Relaxed crystal structures

MnCoGa (P4/nmm), relaxed in r2SCAN:
{"group": "P4/nmm", "origin": 1, "cell": {"a": 4.153, "c": 8.672}, "sites": [["Mn", "2b", 0, 0, 0.5], ["Mn", "2c", 0, 0.5, 0.3191], ["Co", "4f", 0, 0, 0.161], ["Ga", "2c", 0, 0.5, 0.6865], ["Ga", "2c", 0, 0.5, 0.0058]]}

MnCo3Ga2 (P4/nmm), relaxed in r2SCAN:
{"group": "P4/nmm", "origin": 1, "cell": {"a": 4.057, "c": 8.448}, "sites": [["Co", "2b", 0, 0, 0.5], ["Mn", "2c", 0, 0.5, 0.3349], ["Co", "4f", 0, 0, 0.1649], ["Ga", "2c", 0, 0.5, 0.6635], ["Ga", "2c", 0, 0.5, 0.0042]]}
